Relaxed surfaces of MgSeO4 (Cmcm)

Miller indices refer to the conventional cell with roughly a = 5.5 Å, b = 8.2 Å, c = 6.5 Å. A slab's termination, or an adsorbate's site, needn't be the most stable one. Unless it was free, the lattice is the bulk crystal's, which may come from another functional.

A (111) slab (12 Mg, 48 O and 12 Se atoms), relaxed in r2SCAN:
72
Lattice="8.1419 0 0 -2.3038 9.5586 0 0 0 25.4654" pbc="T T F"
O 3.545 8.511 7.051
O 5.077 3.47 7.173
O 7.602 1.607 8.029
Mg 5.154 9.224 8.042
O 2.59 4.045 8.124
O 5.698 7.165 8.111
O 1.152 8.938 8.208
Se 2.658 8.361 8.42
Se 4.146 3.594 8.462
O -0.262 4.107 8.966
O 2.7 6.814 9.012
Mg 1.366 5.251 9.114
O 4.072 2.05 9.208
Se -0.151 2.529 9.33
O -1.357 9.053 9.329
Mg 2.55 0.741 9.369
O 0.026 6.735 9.398
Se -1.456 7.368 9.397
O 3.567 9.289 9.489
O 4.747 4.601 9.626
O 1.364 2.212 9.847
O 7.007 2.191 10.647
Mg 5.178 1.279 10.756
Mg 4.011 5.969 10.809
O 5.886 6.995 10.806
O 2.152 5.001 11.012
O 3.379 0.172 11.143
O 3.201 7.557 11.773
O 4.351 2.761 11.896
O 0.899 0.48 12.041
O -0.299 5.274 11.986
Se 1.223 4.86 12.391
Se 2.4 0.063 12.495
O 6.139 0.497 12.509
O 4.974 5.259 12.61
Mg -0.371 1.895 12.666
Mg -1.544 6.625 12.799
O 1.253 3.261 12.855
O 0.087 8.024 12.957
Se 3.827 8.457 12.971
Se 5.004 3.66 13.074
O 5.328 8.04 13.424
O 6.526 3.246 13.479
O 1.876 5.76 13.57
O 3.026 0.964 13.692
O 2.848 8.348 14.322
O 4.075 3.519 14.453
O 0.341 1.525 14.659
Mg 2.216 2.551 14.657
Mg 1.049 7.241 14.709
O -0.781 6.329 14.818
O 4.863 6.308 15.618
O 1.48 3.919 15.839
O 0.356 8.789 15.976
Se 7.683 1.152 16.068
O 6.201 1.785 16.068
Se 6.377 5.991 16.136
Mg 3.677 7.779 16.096
O 5.28 9.026 16.137
O 2.155 6.47 16.258
Mg 4.86 3.269 16.352
O 3.527 1.706 16.454
O 6.489 4.413 16.5
Se 3.569 0.159 17.045
Se 2.081 4.926 17.004
O 3.636 4.475 17.341
O 2.771 9.14 17.257
O 0.529 1.355 17.354
O -1.375 6.913 17.436
Mg -1.231 8.855 17.423
O 1.15 5.05 18.292
O 2.682 0.009 18.415

A (112) slab (8 Mg, 32 O and 8 Se atoms), relaxed in r2SCAN:
48
Lattice="4.9161 0 0 -1.1007 11.1462 0 0 0 25.8041" pbc="T T F"
O 3.886 9.814 7
O 3.449 2.983 8.382
Se 3.393 10.504 8.361
O 1.825 11.003 8.377
O -0.504 5.519 8.456
O 0.397 0.668 8.932
Mg 2.126 1.573 8.993
Mg 3.81 7.27 9.185
Se 4.268 4.087 9.271
O 3.491 9.25 9.531
O 0.875 3.506 9.624
O 1.972 6.749 9.723
O 3.502 4.434 10.68
O 2.501 1.71 11.024
O -0.202 7.467 11.003
Se 1.388 7.027 11.228
O 0.571 10.338 11.183
Mg 1.857 3.662 11.5
Mg 3.8 9.324 11.567
Se 2.424 0.366 12.014
O 2.155 8.213 12.02
O 1.378 5.643 12.141
O 2.891 11.048 12.335
O 0.212 2.909 12.399
O 1.696 0.775 13.405
O 2.833 3.782 13.469
O -0.571 9.187 13.663
Se 4.4 3.318 13.79
O 3.569 6.616 13.784
Mg 1.923 5.506 14.237
Mg 0.051 0.021 14.304
O 0.236 4.492 14.621
Se -0.581 7.802 14.577
O 4.323 1.974 14.78
O 1.009 7.362 14.801
O 2.221 10.396 15.124
O 3.751 8.081 16.081
O 1.032 0.178 16.18
O 2.232 5.58 16.273
Se 1.455 10.742 16.533
Mg 1.913 7.56 16.619
Mg 4.697 2.111 16.811
O 1.511 3.016 16.872
O 1.311 9.31 17.348
O 3.375 0.7 17.422
O 3.898 3.826 17.427
Se 2.331 4.326 17.443
O 1.837 5.016 18.805

A (011) slab (10 Mg, 40 O and 10 Se atoms), relaxed in r2SCAN:
60
Lattice="5.4387 0 0 0 10.4507 0 0 0 26.7535" pbc="T T F"
O 0 4.805 6.869
O 1.336 2.006 7.207
O 4.103 2.006 7.207
O 0 10.119 7.268
Se 0 1.254 7.77
Mg 2.719 2.988 8.241
Se 0 5.106 8.436
Mg 0 8.612 8.489
O 0 6.718 8.789
O 1.369 4.455 9.184
O 4.07 4.455 9.184
O 0 1.306 9.414
O 2.719 1.713 9.772
O 2.719 7.002 9.755
O 1.381 9.297 9.786
O 4.058 9.297 9.786
Se 2.719 8.504 10.372
Mg 2.719 5.213 10.67
Mg 0 0.055 10.922
Se 2.719 1.963 11.368
O 2.719 3.533 11.784
O 1.385 1.204 12.026
O 4.053 1.204 12.026
O 2.719 8.65 11.984
O 1.349 6.056 12.171
O 4.09 6.056 12.171
O 0 3.731 12.277
O 0 9.061 12.352
Se 0 5.277 12.778
Mg 0 2.015 13.377
Mg 2.719 7.241 13.377
Se 0 9.204 13.976
O 0 5.42 14.402
O 0 0.299 14.476
O 1.349 8.425 14.582
O 4.09 8.425 14.582
O 1.385 2.827 14.727
O 4.053 2.827 14.727
O 2.719 5.831 14.77
O 2.719 0.498 14.97
Se 2.719 2.068 15.385
Mg 0 3.975 15.831
Mg 2.719 9.268 16.083
Se 2.719 5.978 16.381
O 2.719 2.318 16.982
O 1.381 5.184 16.967
O 4.058 5.184 16.967
O 2.719 7.479 16.998
O 0 2.724 17.339
O 1.369 10.026 17.569
O 4.07 10.026 17.569
O 0 7.763 17.964
Mg 0 5.87 18.264
Se 0 9.375 18.317
Mg 2.719 1.043 18.513
Se 0 2.776 18.984
O 1.336 2.025 19.547
O 4.103 2.025 19.547
O 0 4.362 19.485
O 0 9.677 19.885

A (010) slab (6 Mg, 24 O and 6 Se atoms), relaxed in r2SCAN:
36
Lattice="5.4387 0 0 0 6.4902 0 0 0 26.6067" pbc="T T F"
O 3.893 5.158 7.192
O 1.24 4.726 7.471
Se 2.629 5.101 8.22
Mg 5.129 4.374 8.581
O 0.182 2.476 8.905
O 2.535 6.438 9.165
O 3.141 3.866 9.264
O 5.324 6.292 9.508
Se 0.031 1.321 10.042
O 1.361 1.495 11.042
O 4.1 1.578 10.968
Mg 2.765 3.157 11.175
Mg 2.769 6.393 11.184
O 1.381 4.718 11.442
O 4.155 4.739 11.527
Se 0.071 4.739 12.498
O 2.822 0.13 13.188
O 2.823 2.864 13.2
O 0.102 3.375 13.378
O 0.104 6.109 13.366
Se 2.791 1.494 14.068
O 1.435 1.493 15.039
O 4.101 1.473 15.124
Mg 0.05 3.148 15.382
Mg 0.046 6.402 15.391
O 4.08 4.74 15.525
O 1.381 4.823 15.598
Se 2.75 4.566 16.524
O 2.605 3.047 17.059
O 0.422 0.621 17.302
O 5.255 3.193 17.402
O 2.901 5.721 17.661
Mg 2.41 1.129 17.985
Se 5.349 1.856 18.346
O 3.96 1.481 19.095
O 1.173 1.913 19.374

A (101) slab (10 Mg, 40 O and 10 Se atoms), relaxed in r2SCAN:
60
Lattice="8.1911 0 0 0 8.4677 0 0 0 24.7414" pbc="T T F"
O 6.507 4.152 6.927
O 6.003 0.472 7.024
O 0.048 6.25 7.262
O 3.976 2.232 7.444
Mg 7.341 7.875 7.849
Se 7.144 5.202 7.938
Se 5.138 1.382 8.116
O 6.097 6.396 8.575
O 6.262 2.219 8.985
O 0.246 0.354 9.221
O 4.502 0.266 9.251
O 7.904 4.49 9.251
O 2.199 6.987 9.29
Mg 8.169 2.453 9.409
O 1.957 2.808 9.365
O 3.929 4.687 9.385
Mg 4.241 6.663 9.35
Se 1.289 7.946 10.234
Se 2.894 3.79 10.276
O 2.105 0.573 11.101
O 1.988 4.791 11.205
O 0.279 7.079 11.238
Mg 4.106 0.785 11.279
O 3.821 2.85 11.318
Mg 0.025 4.975 11.29
O 7.98 2.861 11.381
O 6.233 5.244 11.418
O 4.371 7.119 11.371
O 6.111 0.931 11.489
Se 6.972 1.984 12.371
Se 5.347 6.218 12.371
O 6.111 3.037 13.252
O 6.233 7.193 13.323
O 3.821 1.119 13.423
O 7.98 1.108 13.36
O 4.371 5.317 13.37
Mg 4.106 3.183 13.463
O 0.279 5.358 13.503
Mg 0.025 7.462 13.451
O 1.988 7.645 13.537
O 2.105 3.395 13.64
Se 2.894 0.179 14.465
Se 1.289 4.49 14.507
Mg 8.169 1.516 15.332
O 1.957 1.16 15.376
Mg 4.241 5.774 15.391
O 3.929 7.75 15.356
O 0.246 3.614 15.52
O 4.502 3.703 15.49
O 2.199 5.449 15.451
O 7.904 7.947 15.49
O 6.262 1.749 15.757
O 6.097 6.04 16.166
Se 5.138 2.587 16.626
Se 7.144 7.234 16.803
Mg 7.341 4.561 16.892
O 3.976 1.736 17.297
O 0.048 6.186 17.48
O 6.003 3.496 17.718
O 6.507 8.285 17.814

A (021) slab (12 Mg, 48 O and 12 Se atoms), relaxed in r2SCAN:
72
Lattice="8.1419 0 0 3.633 10.2528 0 0 0 24.7108" pbc="T T F"
O 1.852 2.019 7.221
O 3.962 7.472 7.182
O 8.283 4.209 8.215
O 9.25 6.956 8.194
O 4.193 1.386 8.469
O 7.224 1.686 8.523
O 9.956 9.578 8.537
Se 2.658 1.91 8.595
Se 4.632 7.055 8.58
O 6.118 6.466 8.69
Mg 9.888 5.203 8.935
Mg 3.721 10.194 8.909
Se 7.318 3.256 9.098
O 5.742 3.683 9.102
Se 9.061 8.281 9.104
O 7.543 8.878 9.113
O 2.746 3.385 9.417
O 3.619 5.926 9.389
O 4.57 8.484 9.546
O 1.855 0.776 9.574
Mg 5.622 0.949 9.667
Mg 4.41 4.357 10.41
Mg 6.179 9.246 10.514
O 7.865 3.057 10.635
O 9.621 8.075 10.636
O 7.28 0.303 10.837
O 9.127 5.438 10.784
O 5.146 2.392 11.458
O 7.91 10.241 11.496
O 5.965 5.129 11.633
O 6.861 7.646 11.664
O 3.246 4.608 12.076
Se 9.867 5.163 12.202
O 4.984 9.783 12.153
Se 7.98 0.066 12.299
Mg 7.049 3.492 12.347
Se 4.183 1.394 12.412
Mg 8.748 8.221 12.363
Se 5.93 6.55 12.509
O 2.671 1.929 12.558
O 4.409 7.104 12.635
O 8.935 4.067 13.046
O 9.831 6.584 13.078
O 7.887 1.472 13.215
O 10.651 9.321 13.253
O 4.884 1.157 13.874
O 6.67 6.275 13.927
O 6.176 3.638 14.075
O 7.931 8.656 14.076
Mg 1.476 2.466 14.197
Mg 3.245 7.356 14.301
Mg 6.542 0.511 15.043
O 2.166 0.684 15.137
O 3.085 3.228 15.165
O 4.036 5.787 15.322
O 4.909 8.328 15.294
O 8.253 2.835 15.598
Se 6.735 3.431 15.607
O 10.055 8.03 15.609
Se 8.479 8.457 15.613
Mg 3.934 1.518 15.802
Mg 5.909 6.51 15.776
O 9.678 5.246 16.02
Se 3.023 4.658 16.131
Se 4.996 9.802 16.116
O 7.97 0.074 16.241
O 5.841 2.134 16.174
O 8.573 10.026 16.188
O 6.547 4.757 16.517
O 7.514 7.503 16.495
O 3.693 4.24 17.529
O 5.802 9.694 17.49
